Relaxed point defects in WZr3N6 (Iba2)

Each is one defect in a periodic cell, named by the atoms that it adds and removes. Nearby atoms may have rearranged, and its site needn't be the most stable one. Unless it was free, the lattice is the bulk crystal's, which may come from another functional.

W in place of one N atom (N47W9Zr24, charge +2, atomic moments summing to 0.8 μB), loosely relaxed in r2SCAN:
80
Lattice="-10.0283 0 0 0 -10.0339 0 0 0 10.0793" pbc="T T T"
Zr -7.548 -2.894 0.044
Zr -2.491 -7.081 0.057
Zr -4.975 -10.022 0.382
Zr -9.983 -5.036 0.367
N -0.9 -1.06 1.057
N -3.344 -8.75 1.185
N -8.421 -6.297 1.175
N -3.932 -5.954 1.162
N -6.132 -4.071 1.173
N -1.753 -3.763 1.175
N -6.607 -1.255 1.188
N -8.829 -3.634 1.533
N -6.282 -8.655 1.649
N -1.257 -6.336 1.578
N -3.749 -1.357 1.622
W -9.891 -9.986 2.367
Zr -4.587 -7.441 2.468
Zr -0.381 -2.696 2.497
Zr -5.385 -2.56 2.486
W -2.729 -9.982 2.621
Zr -9.711 -7.212 2.606
W -7.421 -5.049 2.63
W -2.502 -4.905 2.56
W -7.223 -0.008 2.559
N -1.225 -8.669 3.231
N -6.245 -6.362 3.295
N -3.777 -3.674 3.358
N -8.777 -1.363 3.395
N -8.551 -8.774 3.732
N -1.451 -1.174 3.734
N -3.879 -9.205 3.839
N -8.79 -5.682 3.836
N -1.195 -4.299 3.803
N -6.63 -3.732 3.847
N -3.435 -6.34 3.881
N -6.098 -0.915 3.89
Zr -4.98 -5.037 4.669
Zr -10.006 -10.02 4.949
Zr -7.568 -2.076 4.964
Zr -2.523 -7.905 5.083
Zr -7.573 -7.167 5.07
Zr -2.477 -2.868 5.076
Zr -10.012 -4.994 5.498
Zr -4.97 -0.033 5.516
N -3.375 -1.292 6.136
N -6.749 -8.79 6.219
N -1.719 -6.25 6.213
N -6.179 -5.949 6.198
N -3.82 -4.116 6.21
N -8.273 -3.754 6.205
N -1.167 -9.04 6.322
N -8.81 -0.925 6.332
N -3.839 -8.632 6.647
N -8.876 -6.456 6.555
N -1.131 -3.556 6.57
N -6.174 -1.349 6.818
Zr -5.479 -7.517 7.502
Zr -9.583 -2.535 7.51
Zr -4.48 -2.535 7.52
Zr -0.369 -7.46 7.563
W -2.557 -5.145 7.594
W -7.426 -4.861 7.586
W -7.324 -0.097 7.605
W -2.48 -9.959 7.694
N -3.796 -6.338 8.337
N -6.198 -3.665 8.329
N -1.22 -1.297 8.289
N -8.859 -8.527 8.624
N -1.189 -5.798 8.838
N -8.808 -4.227 8.81
N -6.177 -9.181 8.863
N -1.751 -8.719 8.905
N -6.614 -6.293 8.912
N -3.358 -3.701 8.905
N -8.351 -1.279 8.922
N -3.819 -0.807 8.853
Zr -9.991 -0.023 9.509
Zr -5.003 -5.002 9.688
Zr -7.554 -7.799 10.039
Zr -2.442 -2.104 10.062

W in place of one N atom (N47W9Zr24, charge +4, atomic moments summing to 0.8 μB), loosely relaxed in r2SCAN:
80
Lattice="-10.0283 0 0 0 -10.0339 0 0 0 10.0793" pbc="T T T"
Zr -2.492 -7.083 0.049
Zr -7.556 -2.899 0.03
Zr -4.979 -10.017 0.379
Zr -9.997 -5.038 0.359
N -0.846 -1.05 1.075
N -3.347 -8.756 1.196
N -8.438 -6.314 1.18
N -3.922 -5.941 1.171
N -6.145 -4.082 1.186
N -1.738 -3.749 1.193
N -6.614 -1.256 1.185
N -8.828 -3.65 1.53
N -6.277 -8.667 1.647
N -1.26 -6.338 1.569
N -3.733 -1.355 1.637
W -9.901 -9.981 2.382
Zr -4.591 -7.437 2.47
Zr -0.363 -2.75 2.535
Zr -5.381 -2.566 2.481
W -2.75 -9.985 2.629
Zr -9.711 -7.153 2.62
W -7.401 -5.024 2.619
W -2.53 -4.905 2.561
W -7.211 -0.027 2.557
N -1.204 -8.694 3.211
N -6.246 -6.347 3.287
N -8.781 -1.368 3.335
N -3.785 -3.678 3.354
N -8.563 -8.773 3.672
N -1.474 -1.198 3.733
N -3.884 -9.201 3.836
N -8.792 -5.681 3.844
N -1.204 -4.311 3.801
N -6.64 -3.716 3.842
N -3.436 -6.335 3.881
N -6.102 -0.897 3.884
Zr -4.981 -5.041 4.678
Zr -7.559 -2.076 4.979
Zr -0.022 -0.014 4.977
Zr -2.544 -7.882 5.117
Zr -7.568 -7.16 5.075
Zr -2.484 -2.872 5.089
Zr -10.01 -5.001 5.502
Zr -4.971 -0.033 5.525
N -3.379 -1.29 6.147
N -6.754 -8.79 6.218
N -1.715 -6.247 6.214
N -6.177 -5.956 6.192
N -3.83 -4.113 6.219
N -8.264 -3.751 6.199
N -1.163 -9.027 6.312
N -8.82 -0.928 6.307
N -3.834 -8.632 6.648
N -8.866 -6.448 6.564
N -1.133 -3.553 6.57
N -6.189 -1.351 6.804
Zr -5.473 -7.504 7.497
Zr -9.584 -2.545 7.502
Zr -4.496 -2.537 7.519
Zr -0.359 -7.456 7.567
W -2.555 -5.135 7.597
W -7.434 -4.86 7.588
W -7.317 -0.078 7.612
W -2.489 -9.965 7.711
N -3.794 -6.331 8.342
N -6.203 -3.668 8.341
N -1.223 -1.298 8.301
N -8.839 -8.535 8.62
N -1.189 -5.8 8.833
N -8.81 -4.227 8.803
N -6.166 -9.188 8.859
N -1.738 -8.724 8.905
N -6.604 -6.293 8.91
N -3.349 -3.692 8.913
N -8.353 -1.286 8.901
N -3.812 -0.806 8.858
Zr -9.97 -0.032 9.489
Zr -4.997 -5.003 9.687
Zr -7.534 -7.781 10.034
Zr -2.438 -2.108 10.047

W in place of one N atom (N47W9Zr24, charge +6, atomic moments summing to 0.7 μB), loosely relaxed in r2SCAN:
80
Lattice="-10.0283 0 0 0 -10.0339 0 0 0 10.0793" pbc="T T T"
Zr -7.51 -2.92 0.018
Zr -2.505 -7.122 0.054
Zr -9.992 -5.06 0.345
Zr -5.032 -0.005 0.33
N -1.724 -3.735 1.147
N -3.361 -8.778 1.169
N -8.489 -6.327 1.241
N -3.926 -5.969 1.169
N -6.154 -4.128 1.214
N -6.637 -1.278 1.158
N -0.884 -0.89 1.194
N -1.282 -6.355 1.525
N -8.819 -3.659 1.526
N -6.237 -8.707 1.618
N -3.768 -1.372 1.615
W -2.802 -10.024 2.545
Zr -4.603 -7.461 2.484
W -2.552 -4.946 2.462
Zr -0.367 -2.78 2.506
Zr -5.41 -2.575 2.474
W -7.204 -0.018 2.537
W -7.389 -4.995 2.615
Zr -9.772 -7.056 2.715
W -9.981 -9.977 2.751
N -8.5 -8.71 3.316
N -6.259 -6.349 3.289
N -3.834 -3.724 3.272
N -1.233 -8.638 3.367
N -8.841 -1.368 3.427
N -1.566 -1.254 3.63
N -1.232 -4.423 3.724
N -3.871 -9.194 3.822
N -6.67 -3.702 3.845
N -3.452 -6.349 3.879
N -8.788 -5.662 3.919
N -6.113 -0.876 3.852
Zr -4.989 -5.081 4.658
Zr -2.596 -2.939 4.91
Zr -7.561 -2.031 5.01
Zr -2.469 -7.848 5.072
Zr -7.547 -7.127 5.108
Zr -9.986 -4.87 5.462
Zr -0.643 -0.725 5.515
Zr -4.925 -0.028 5.479
N -0.769 -2.941 5.982
N -3.234 -1.274 6.089
N -6.73 -8.799 6.176
N -1.634 -6.149 6.188
N -6.159 -5.978 6.186
N -3.76 -4.135 6.204
N -8.115 -3.705 6.243
N -1.152 -8.998 6.35
N -8.783 -0.856 6.335
N -8.8 -6.329 6.648
N -3.811 -8.678 6.708
N -6.136 -1.351 6.768
Zr -5.507 -7.55 7.52
W -7.472 -4.876 7.539
Zr -4.45 -2.577 7.505
Zr -0.308 -7.431 7.565
W -2.642 -5.221 7.649
Zr -9.512 -2.522 7.64
W -7.305 -0.126 7.55
W -2.598 -9.852 7.735
N -1.143 -1.299 8.337
N -3.815 -6.41 8.354
N -6.16 -3.674 8.385
N -6.184 -9.183 8.839
N -8.888 -8.458 8.76
N -1.211 -5.798 8.82
N -8.809 -4.228 8.806
N -3.798 -0.864 8.834
N -1.719 -8.735 8.937
N -6.54 -6.32 8.94
N -3.273 -3.739 8.865
N -8.312 -1.258 8.914
Zr -9.98 -0.023 9.566
Zr -5.034 -5.016 9.688
Zr -2.396 -2.094 10.034
Zr -7.5 -7.725 10.066

W in place of one N atom (N47W9Zr24, charge +8, atomic moments summing to 0.6 μB), loosely relaxed in r2SCAN:
80
Lattice="-10.0283 0 0 0 -10.0339 0 0 0 10.0793" pbc="T T T"
Zr -7.518 -2.925 0.039
Zr -0.215 -4.872 0.274
Zr -4.991 -9.996 0.418
N -9.097 -8.81 1.038
N -0.903 -0.989 1.038
N -3.313 -8.753 1.23
N -3.804 -5.876 1.206
N -1.67 -3.67 1.168
N -6.657 -1.208 1.229
N -6.122 -4.057 1.292
N -1.074 -6.373 1.423
N -6.216 -8.609 1.648
N -8.793 -3.909 1.584
N -3.741 -1.332 1.662
W -9.98 -9.967 2.229
Zr -4.56 -7.386 2.47
Zr -5.38 -2.449 2.482
W -2.795 -9.995 2.647
Zr -9.708 -7.167 2.636
W -2.648 -4.902 2.609
Zr -0.333 -2.794 2.556
W -7.179 -9.924 2.659
W -7.322 -4.818 2.762
N -8.842 -1.216 3.098
N -1.12 -8.732 3.207
N -6.197 -6.256 3.303
N -3.781 -3.645 3.332
N -8.435 -8.777 3.752
N -8.76 -5.718 3.821
N -1.193 -4.259 3.79
N -1.52 -1.227 3.753
N -3.871 -9.139 3.865
N -3.357 -6.266 3.859
N -6.091 -0.788 3.858
N -6.591 -3.626 3.958
Zr -4.948 -5.014 4.753
Zr -0.041 -10.033 4.968
Zr -7.491 -7.112 5.095
Zr -2.428 -2.821 5.08
Zr -2.517 -7.839 5.165
Zr -7.433 -2.014 5.199
Zr -10.024 -4.959 5.459
Zr -5.004 -9.952 5.564
N -1.108 -8.95 6.228
N -6.639 -8.722 6.198
N -1.671 -6.196 6.172
N -6.119 -5.912 6.236
N -3.822 -4.032 6.233
N -8.228 -3.696 6.242
N -3.284 -1.205 6.235
N -8.845 -0.94 6.268
N -1.104 -3.501 6.52
N -3.788 -8.602 6.726
N -8.776 -6.306 6.678
N -6.174 -1.342 6.693
Zr -5.456 -7.454 7.521
Zr -0.391 -7.385 7.495
Zr -9.625 -2.513 7.521
Zr -4.595 -2.539 7.531
W -2.623 -5.073 7.626
W -7.587 -4.881 7.586
W -2.635 -0.024 7.642
W -7.471 -10.026 7.695
N -8.73 -8.659 8.266
N -1.256 -1.315 8.341
N -3.803 -6.302 8.366
N -6.227 -3.658 8.472
N -1.622 -8.675 8.84
N -1.22 -5.778 8.757
N -8.859 -4.164 8.819
N -6.169 -9.201 8.883
N -3.347 -3.69 8.898
N -8.305 -1.259 8.89
N -3.847 -0.781 8.871
N -6.647 -6.314 9.018
Zr -0.025 -9.943 9.372
Zr -5.038 -4.988 9.711
Zr -7.46 -7.934 9.953
Zr -2.454 -2.102 10.021
Zr -2.438 -7.136 10.063

W in place of one Zr atom (N48W9Zr23, charge +2), loosely relaxed in r2SCAN:
80
Lattice="-10.0283 0 0 0 -10.0339 0 0 0 10.0793" pbc="T T T"
Zr -7.498 -7.94 0.066
Zr -2.488 -7.165 0.068
Zr -2.537 -2.149 0.079
Zr -0.025 -4.996 0.487
Zr -5.034 -0.029 0.527
N -3.955 -6.004 1.138
N -5.852 -3.894 1.085
N -8.955 -9.052 1.165
N -3.328 -8.819 1.213
N -8.289 -6.269 1.226
N -1.656 -3.757 1.172
N -1.161 -0.952 1.19
N -6.671 -1.364 1.284
N -6.225 -8.663 1.625
N -1.19 -6.43 1.586
N -8.776 -3.644 1.621
N -3.944 -1.518 1.661
W -5.487 -2.586 2.27
Zr -9.641 -7.561 2.432
Zr -4.623 -7.501 2.452
Zr -0.414 -2.462 2.456
W -2.479 -9.909 2.704
W -7.659 -5.135 2.671
W -2.535 -4.923 2.671
W -7.53 -0.011 2.771
N -3.82 -3.655 3.222
N -6.298 -6.313 3.333
N -8.78 -1.326 3.33
N -1.245 -8.684 3.359
N -6.553 -3.579 3.693
N -3.833 -9.255 3.847
N -3.401 -6.291 3.848
N -8.901 -5.795 3.844
N -1.212 -4.241 3.831
N -8.418 -8.722 3.877
N -1.613 -1.299 3.87
N -6.198 -0.691 3.866
Zr -5.033 -4.985 4.611
Zr -0.008 -0.024 4.697
Zr -2.542 -7.907 5.144
Zr -7.518 -7.116 5.138
Zr -2.504 -2.889 5.114
Zr -7.474 -2.106 5.104
Zr -0.032 -5.011 5.54
Zr -4.984 -0.005 5.538
N -3.963 -4.006 6.141
N -1.098 -9.058 6.207
N -1.681 -6.275 6.228
N -6.076 -5.999 6.183
N -8.298 -3.756 6.228
N -8.923 -0.976 6.216
N -6.735 -8.778 6.254
N -3.294 -1.253 6.259
N -3.825 -8.646 6.676
N -8.83 -6.394 6.665
N -1.201 -3.619 6.655
N -6.198 -1.4 6.652
Zr -0.41 -7.569 7.493
Zr -5.425 -7.504 7.492
Zr -9.605 -2.477 7.49
Zr -4.607 -2.544 7.475
W -7.496 -9.934 7.699
W -2.446 -5.096 7.713
W -7.558 -4.944 7.703
W -2.527 -0.107 7.74
N -3.741 -6.367 8.333
N -8.78 -8.718 8.377
N -6.266 -3.693 8.392
N -1.254 -1.359 8.395
N -6.192 -9.296 8.897
N -1.614 -8.741 8.913
N -6.639 -6.339 8.893
N -1.161 -5.795 8.872
N -8.858 -4.255 8.87
N -3.361 -3.73 8.859
N -8.409 -1.33 8.94
N -3.836 -0.778 8.915
Zr -4.951 -5.087 9.586
Zr -0.021 -0.014 9.717
Zr -7.536 -2.886 10.076

W in place of one Zr atom (N48W9Zr23, charge +1, atomic moments summing to 0.9 μB), loosely relaxed in r2SCAN:
80
Lattice="-10.0283 0 0 0 -10.0339 0 0 0 10.0793" pbc="T T T"
Zr -7.523 -2.868 0.019
Zr -7.508 -7.93 0.074
Zr -2.494 -7.154 0.077
Zr -2.548 -2.145 0.111
Zr -0.01 -4.996 0.487
Zr -5.034 -0.035 0.538
N -8.976 -9.038 1.14
N -3.96 -5.997 1.137
N -5.84 -3.882 1.085
N -3.333 -8.795 1.214
N -8.311 -6.269 1.222
N -1.639 -3.748 1.166
N -1.153 -0.946 1.189
N -6.672 -1.334 1.28
N -6.243 -8.672 1.638
N -1.216 -6.404 1.618
N -8.769 -3.637 1.621
N -3.909 -1.452 1.678
W -5.436 -2.646 2.33
Zr -9.641 -7.581 2.437
Zr -4.635 -7.493 2.465
Zr -0.407 -2.46 2.463
W -2.509 -9.928 2.688
W -7.669 -5.123 2.697
W -2.5 -4.96 2.659
W -7.474 -0.046 2.743
N -3.837 -3.66 3.187
N -1.252 -8.696 3.346
N -6.299 -6.339 3.337
N -8.771 -1.337 3.341
N -6.605 -3.604 3.698
N -3.849 -9.25 3.846
N -3.399 -6.309 3.845
N -1.21 -4.232 3.834
N -8.413 -8.725 3.858
N -8.906 -5.807 3.859
N -1.622 -1.303 3.866
N -6.176 -0.717 3.872
Zr -5.036 -4.978 4.583
Zr -10.026 -0.018 4.672
Zr -2.534 -7.917 5.127
Zr -7.519 -7.131 5.128
Zr -2.504 -2.891 5.103
Zr -7.49 -2.105 5.101
Zr -0.032 -5.01 5.546
Zr -4.977 -0.01 5.543
N -3.96 -4.015 6.139
N -1.086 -9.055 6.197
N -6.731 -8.784 6.249
N -1.679 -6.276 6.226
N -6.078 -5.998 6.177
N -8.301 -3.754 6.235
N -8.931 -0.977 6.212
N -3.292 -1.255 6.259
N -3.823 -8.645 6.671
N -8.828 -6.391 6.671
N -1.206 -3.614 6.652
N -6.201 -1.401 6.656
Zr -0.412 -7.572 7.489
Zr -5.428 -7.496 7.485
Zr -4.607 -2.55 7.473
Zr -9.606 -2.473 7.492
W -7.484 -9.928 7.698
W -2.447 -5.091 7.714
W -7.562 -4.94 7.7
W -2.534 -0.11 7.746
N -3.745 -6.362 8.33
N -8.779 -8.715 8.371
N -6.261 -3.691 8.392
N -1.257 -1.358 8.392
N -6.191 -9.286 8.895
N -1.622 -8.734 8.91
N -6.636 -6.336 8.894
N -1.162 -5.792 8.876
N -8.854 -4.25 8.875
N -3.359 -3.729 8.86
N -8.415 -1.328 8.938
N -3.846 -0.779 8.91
Zr -4.956 -5.081 9.591
Zr -0.021 -0.009 9.706
